Relaxed point defects in RbLi2PS4 (I-42m)

Each is one defect in a periodic cell, named by the atoms that it adds and removes. Nearby atoms may have rearranged, and its site needn't be the most stable one. Unless it was free, the lattice is the bulk crystal's, which may come from another functional.

One interstitial H atom (HLi12P6Rb6S24, charge +1), loosely relaxed in r2SCAN+rVV10:
49
Lattice="-6.5606 0 8.2069 -6.5606 0 -8.2069 -3.2803 -9.841 -4.1034" pbc="T T T"
H -8.161 -9.527 -9.952
S -8.793 -8.576 -9.254
S -8.659 -4.461 -7.07
S -11.063 -8.626 -6.974
Li -13.219 -9.772 -6.203
Li -6.533 -9.81 -6.182
Li -9.811 -6.47 -6.084
Li -6.607 -3.331 -6.095
S -7.701 -7.673 -5.363
S -11.937 -5.392 -5.275
S -7.794 -1.162 -5.278
S -5.333 -5.334 -5.236
Rb -3.34 -9.821 -4.15
Rb -9.673 -9.742 -4.106
P -13.133 -6.569 -4.106
P -6.558 -6.522 -4.115
Rb -9.858 -3.255 -4.095
P -6.705 -0.069 -3.984
S -7.779 -5.36 -2.952
S -11.972 -7.786 -2.931
S -5.409 -7.726 -2.926
S -14.305 -5.368 -2.933
S -5.441 -1.209 -2.909
Li -3.413 -6.341 -2.328
Li -13.145 -3.235 -2.062
Li -6.608 -9.804 -2.034
Li -9.857 -6.559 -2.046
Li -6.633 -3.261 -1.959
S -8.637 -8.607 -1.162
S -11.009 -4.38 -1.208
S -4.501 -4.412 -1.193
S -2.121 -2.072 -1.197
S -8.719 -1.903 -0.997
P -9.823 -9.824 -0.028
Rb -13.066 -6.508 -0.039
Rb -6.563 -6.512 0.005
P -3.29 -3.259 -0.011
P -9.898 -3.231 0.05
S -11.05 -8.659 1.12
S -8.688 -4.416 1.182
S -11.13 -2.088 1.236
S -4.457 -2.096 1.193
Li -9.278 -0.41 1.205
Li -9.86 -6.549 2.021
Li -6.513 -3.295 2.055
S -7.784 -7.731 2.932
S -7.646 -1.216 2.873
Rb -9.8 -3.191 4.098
S -5.38 -1.156 5.28

One interstitial H atom (HLi12P6Rb6S24, charge -1), loosely relaxed in r2SCAN+rVV10:
49
Lattice="-6.5606 0 8.2069 -6.5606 0 -8.2069 -3.2803 -9.841 -4.1034" pbc="T T T"
S -8.511 -8.832 -9.228
S -8.65 -4.429 -7.081
S -11.026 -8.769 -6.984
Li -6.526 -3.273 -6.266
Li -6.677 -9.754 -6.231
Li -9.895 -6.526 -6.245
S -7.904 -7.68 -5.58
S -5.441 -5.265 -5.525
S -11.982 -5.364 -5.294
S -7.639 -1.355 -5.182
P -6.553 -6.632 -4.352
Rb -9.78 -9.798 -4.073
Rb -3.357 -9.794 -4.052
P -13.148 -6.562 -4.115
Rb -9.865 -3.292 -4.119
Rb -3.335 -3.32 -4.138
P -6.5 -0.14 -3.992
S -7.767 -5.43 -3.088
S -11.938 -7.737 -2.958
S -14.324 -5.373 -2.936
S -5.378 -1.31 -2.768
S -5.18 -7.929 -2.318
Li -6.623 -3.433 -2.161
Li -9.763 -6.523 -2.147
Li -13.154 -3.246 -2.035
Li -9.857 -0.028 -1.983
Li -3.197 -6.647 -1.922
H -4.691 -8.391 -1.153
S -4.463 -4.498 -1.163
S -11.011 -4.427 -1.204
S -8.613 -2.086 -1.212
S -2.139 -2.063 -1.219
S -8.654 -8.673 -1.15
Rb -13.104 -6.536 -0.086
P -9.851 -9.833 0.023
P -3.296 -3.263 -0.027
P -9.825 -3.23 -0.04
Rb -6.617 -6.541 0.058
S -11.004 -2.014 1.102
S -11.051 -8.648 1.177
S -8.663 -4.412 1.158
S -4.47 -2.092 1.182
Li -9.944 -6.469 2.022
Li -6.567 -3.255 2.009
Li -9.773 -0.036 2.058
Li -3.191 -0.076 2.199
S -7.79 -7.742 2.936
S -7.74 -1.207 2.957
S -5.391 -1.173 5.315

One interstitial H atom (HLi12P6Rb6S24, atomic moments summing to 0.6 μB), loosely relaxed in r2SCAN+rVV10:
49
Lattice="-6.5606 0 8.2069 -6.5606 0 -8.2069 -3.2803 -9.841 -4.1034" pbc="T T T"
S -8.544 -8.77 -9.318
Rb -6.561 -0.011 -8.192
S -11.028 -8.704 -7.091
S -8.652 -4.466 -7.036
Li -9.893 -6.552 -6.222
Li -6.529 -3.286 -6.239
S -7.822 -7.726 -5.392
S -5.4 -5.337 -5.358
S -11.95 -5.384 -5.297
S -7.647 -1.319 -5.227
P -6.695 -6.464 -4.253
Rb -9.834 -9.828 -4.086
P -13.127 -6.569 -4.116
Rb -9.88 -3.267 -4.125
Rb -3.3 -3.288 -4.104
P -6.495 -0.091 -4.068
S -7.815 -5.353 -2.972
S -11.939 -7.748 -2.942
S -14.307 -5.377 -2.947
S -5.358 -1.222 -2.812
S -5.235 -7.895 -2.561
Li -9.855 -6.571 -2.067
Li -13.131 -3.269 -2.054
Li -6.564 -3.312 -2.062
Li -3.281 0 -2.095
Li -3.185 -6.627 -2.011
Li -9.842 -0.015 -2.03
H -4.91 -8.226 -1.282
S -8.645 -8.675 -1.175
S -11.022 -4.454 -1.188
S -4.445 -4.516 -1.181
S -8.642 -2.104 -1.188
S -2.103 -2.105 -1.184
P -9.835 -9.838 0.01
Rb -13.111 -6.552 -0.039
Rb -6.62 -6.522 0.03
P -9.839 -3.269 -0.012
P -3.282 -3.303 -0.015
S -4.481 -2.12 1.149
S -11.03 -8.648 1.173
S -8.674 -4.447 1.187
S -11.013 -2.076 1.154
Li -9.846 -6.556 2.038
Li -6.569 -3.283 2.049
Li -9.788 -0.038 2.046
Li -3.226 -0.108 2.102
S -7.754 -7.757 2.924
S -7.735 -1.201 2.95
S -5.378 -1.175 5.3
